Relaxed structures: Pnma Ca2Si(001) on Fm-3m KF(100)

3 cells of Ca2Si(001) on 8 of KF(100), with [100] along [011]; the film is strained by +3.5% and −1.7% in the plane and −0.7% along its normal. The learned potential PET-MAD placed the film on the substrate, for up to three pairs of terminations. DFT then relaxed up to 6 Å on each side of the interface, with the rest of the substrate held and the rest of the film rigid, and the same atoms of each slab alone.

The interface (60 Ca, 56 F, 56 K and 30 Si atoms), relaxed in r2SCAN+rVV10:
202
Lattice="7.4622 0 0 0 14.9244 0 0 0 53.76" pbc="T T F"
K 0 0 7.243
K 3.731 0 7.243
K 0 3.731 7.243
K 3.731 3.731 7.243
K 0 7.462 7.243
K 3.731 7.462 7.243
K 0 11.193 7.243
K 3.731 11.193 7.243
F 1.865 1.864 7.265
F 5.596 1.864 7.265
F 1.865 5.595 7.265
F 5.596 5.595 7.265
F 1.865 9.326 7.265
F 5.596 9.326 7.265
F 1.865 13.058 7.265
F 5.596 13.058 7.265
F 0.004 0.005 9.876
F 3.735 0.005 9.876
K 1.875 1.873 9.889
K 5.606 1.873 9.889
F 0.004 3.737 9.876
F 3.735 3.737 9.876
K 1.875 5.604 9.889
K 5.606 5.604 9.889
F 0.004 7.468 9.876
F 3.735 7.468 9.876
K 1.875 9.335 9.889
K 5.606 9.335 9.889
F 0.004 11.199 9.876
F 3.735 11.199 9.876
K 1.875 13.066 9.889
K 5.606 13.066 9.889
K 0 0 12.533
K 3.731 0 12.533
F 1.866 1.866 12.533
F 5.597 1.866 12.533
K 0 3.731 12.533
K 3.731 3.731 12.533
F 1.866 5.597 12.533
F 5.597 5.597 12.533
K 0 7.462 12.533
K 3.731 7.462 12.533
F 1.866 9.328 12.533
F 5.597 9.328 12.533
K 0 11.193 12.533
K 3.731 11.193 12.533
F 1.866 13.059 12.533
F 5.597 13.059 12.533
F 0 0 15.171
F 3.731 0 15.171
K 1.866 1.866 15.171
K 5.597 1.866 15.171
F 0 3.731 15.171
F 3.731 3.731 15.171
K 1.866 5.597 15.171
K 5.597 5.597 15.171
F 0 7.462 15.171
F 3.731 7.462 15.171
K 1.866 9.328 15.171
K 5.597 9.328 15.171
F 0 11.193 15.171
F 3.731 11.193 15.171
K 1.866 13.059 15.171
K 5.597 13.059 15.171
K 0 0 17.809
K 3.731 0 17.809
F 1.866 1.866 17.809
F 5.597 1.866 17.809
K 0 3.731 17.809
K 3.731 3.731 17.809
F 1.866 5.597 17.809
F 5.597 5.597 17.809
K 0 7.462 17.809
K 3.731 7.462 17.809
F 1.866 9.328 17.809
F 5.597 9.328 17.809
K 0 11.193 17.809
K 3.731 11.193 17.809
F 1.866 13.059 17.809
F 5.597 13.059 17.809
K 5.645 9.323 20.32
K 1.815 1.859 20.449
K 1.825 5.555 20.373
F 3.624 7.453 20.44
K 1.802 9.322 20.44
F 3.624 11.191 20.435
K 1.825 13.089 20.372
K 5.577 1.858 20.524
F 7.412 3.749 20.533
F 3.723 3.755 20.48
K 5.598 5.663 20.547
F 0.069 7.429 20.462
F 0.071 11.215 20.461
K 5.599 12.98 20.543
F 3.723 14.889 20.48
F 7.413 14.895 20.529
F 5.534 9.321 22.689
F 1.819 1.851 22.927
K 3.686 7.632 23.038
K 3.681 11.002 23.029
K 3.701 3.741 23.129
F 5.427 5.807 23.137
F 5.426 12.823 23.127
K 3.699 14.88 23.132
K 7.302 0.043 23.413
K 7.302 3.662 23.415
F 5.366 1.848 23.503
K 7.293 7.595 23.6
K 7.293 11.044 23.617
F 1.926 9.314 23.903
F 2.884 5.546 24.651
F 2.882 13.065 24.65
Ca 4.692 6.451 25.82
Ca 4.684 12.153 25.826
Ca 5.035 1.843 25.898
Ca 1.965 9.304 26.312
Si 6.222 9.302 26.295
Ca 2.022 4.494 26.535
Ca 2.02 14.112 26.535
Si 6.552 4.317 26.571
Si 6.55 14.285 26.566
Ca 0.002 1.838 28.031
Si 2.938 1.841 28.032
Ca 7.212 6.913 27.952
Ca 7.211 11.69 27.952
Si 2.754 6.878 28.164
Si 2.752 11.729 28.165
Ca 4.635 9.302 28.818
Ca 4.797 4.279 28.947
Ca 4.797 14.329 28.946
Ca 1.029 4.423 30.12
Ca 1.074 9.3 30.137
Ca 1.029 14.176 30.122
Si 6.533 1.831 30.862
Si 6.533 6.806 30.862
Si 6.533 11.78 30.862
Ca 3.502 1.84 31.047
Ca 3.502 6.815 31.047
Ca 3.502 11.79 31.047
Ca 5.853 4.318 32.436
Ca 5.853 9.293 32.436
Ca 5.853 14.268 32.436
Si 2.82 4.329 32.62
Si 2.82 9.304 32.62
Si 2.82 14.279 32.62
Ca 0.825 1.832 33.356
Ca 0.825 6.806 33.356
Ca 0.825 11.781 33.356
Ca 4.56 1.825 34.595
Ca 4.56 6.8 34.595
Ca 4.56 11.774 34.595
Si 6.555 4.327 35.329
Si 6.555 9.301 35.329
Si 6.555 14.276 35.329
Ca 2.124 4.319 35.516
Ca 2.124 9.294 35.516
Ca 2.124 14.269 35.516
Ca 7.232 1.842 36.906
Ca 7.232 6.816 36.906
Ca 7.232 11.791 36.906
Si 2.802 1.83 37.09
Si 2.802 6.805 37.09
Si 2.802 11.78 37.09
Ca 4.794 4.327 37.829
Ca 4.794 9.301 37.829
Ca 4.794 14.276 37.829
Ca 1.064 4.332 39.062
Ca 1.064 9.306 39.062
Ca 1.064 14.281 39.062
Si 6.533 1.831 39.8
Si 6.533 6.806 39.8
Si 6.533 11.78 39.8
Ca 3.502 1.84 39.985
Ca 3.502 6.815 39.985
Ca 3.502 11.79 39.985
Ca 5.853 4.318 41.373
Ca 5.853 9.293 41.373
Ca 5.853 14.268 41.373
Si 2.82 4.329 41.557
Si 2.82 9.304 41.557
Si 2.82 14.279 41.557
Ca 0.867 1.834 42.284
Ca 0.867 6.809 42.284
Ca 0.867 11.784 42.284
Ca 4.604 1.825 43.523
Ca 4.604 6.799 43.523
Ca 4.604 11.774 43.523
Si 6.514 4.313 44.325
Si 6.514 9.288 44.325
Si 6.514 14.263 44.325
Ca 2.03 4.316 44.422
Ca 2.03 9.291 44.422
Ca 2.03 14.266 44.422
Si 2.889 1.831 45.901
Ca 7.412 1.825 45.904
Si 2.889 6.806 45.901
Ca 7.412 6.8 45.904
Si 2.889 11.781 45.901
Ca 7.412 11.774 45.904
Ca 4.43 4.319 46.565
Ca 4.43 9.293 46.565
Ca 4.43 14.268 46.565

The strained slab of Pnma Ca2Si(001) alone (60 Ca and 30 Si atoms), relaxed in r2SCAN+rVV10:
90
Lattice="7.4622 0 0 0 14.9244 0 0 0 34.56" pbc="T T F"
Ca 4.901 1.836 6.924
Ca 4.902 6.812 6.923
Ca 4.9 11.785 6.924
Ca 1.918 4.32 7.586
Si 6.436 4.323 7.598
Ca 1.918 9.298 7.585
Si 6.437 9.297 7.596
Ca 1.919 14.273 7.585
Si 6.438 14.271 7.597
Ca 7.3 1.833 9.074
Ca 7.301 6.807 9.072
Ca 7.3 11.782 9.073
Si 2.813 1.838 9.16
Si 2.815 6.814 9.16
Si 2.812 11.789 9.161
Ca 4.724 4.325 9.964
Ca 4.725 9.298 9.965
Ca 4.723 14.272 9.965
Ca 0.994 4.317 11.21
Ca 0.995 9.291 11.209
Ca 0.995 14.265 11.207
Si 6.505 1.824 11.935
Si 6.505 6.799 11.935
Si 6.505 11.774 11.935
Ca 3.474 1.834 12.119
Ca 3.474 6.808 12.119
Ca 3.474 11.783 12.119
Ca 5.826 4.312 13.508
Ca 5.826 9.287 13.508
Ca 5.826 14.261 13.508
Si 2.793 4.323 13.692
Si 2.793 9.297 13.692
Si 2.793 14.272 13.692
Ca 0.797 1.825 14.429
Ca 0.797 6.8 14.429
Ca 0.797 11.775 14.429
Ca 4.532 1.818 15.668
Ca 4.532 6.793 15.668
Ca 4.532 11.768 15.668
Si 6.527 4.32 16.402
Si 6.527 9.295 16.402
Si 6.527 14.269 16.402
Ca 2.096 4.312 16.588
Ca 2.096 9.287 16.588
Ca 2.096 14.262 16.588
Ca 7.205 1.835 17.979
Ca 7.205 6.81 17.979
Ca 7.205 11.784 17.979
Si 2.775 1.823 18.162
Si 2.775 6.798 18.162
Si 2.775 11.773 18.162
Ca 4.766 4.32 18.901
Ca 4.766 9.295 18.901
Ca 4.766 14.269 18.901
Ca 1.036 4.325 20.134
Ca 1.036 9.3 20.134
Ca 1.036 14.274 20.134
Si 6.505 1.824 20.872
Si 6.505 6.799 20.872
Si 6.505 11.774 20.872
Ca 3.474 1.834 21.057
Ca 3.474 6.808 21.057
Ca 3.474 11.783 21.057
Ca 5.826 4.312 22.446
Ca 5.826 9.287 22.446
Ca 5.826 14.261 22.446
Si 2.793 4.323 22.63
Si 2.793 9.297 22.63
Si 2.793 14.272 22.63
Ca 0.839 1.828 23.357
Ca 0.839 6.802 23.357
Ca 0.839 11.777 23.357
Ca 4.576 1.818 24.595
Ca 4.576 6.793 24.595
Ca 4.576 11.768 24.595
Si 6.486 4.306 25.397
Si 6.486 9.281 25.397
Si 6.486 14.256 25.397
Ca 2.002 4.31 25.494
Ca 2.002 9.284 25.494
Ca 2.002 14.259 25.494
Si 2.861 1.825 26.973
Ca 7.384 1.818 26.976
Si 2.861 6.8 26.973
Ca 7.384 6.793 26.976
Si 2.861 11.774 26.973
Ca 7.384 11.768 26.976
Ca 4.402 4.312 27.637
Ca 4.402 9.287 27.637
Ca 4.402 14.262 27.637
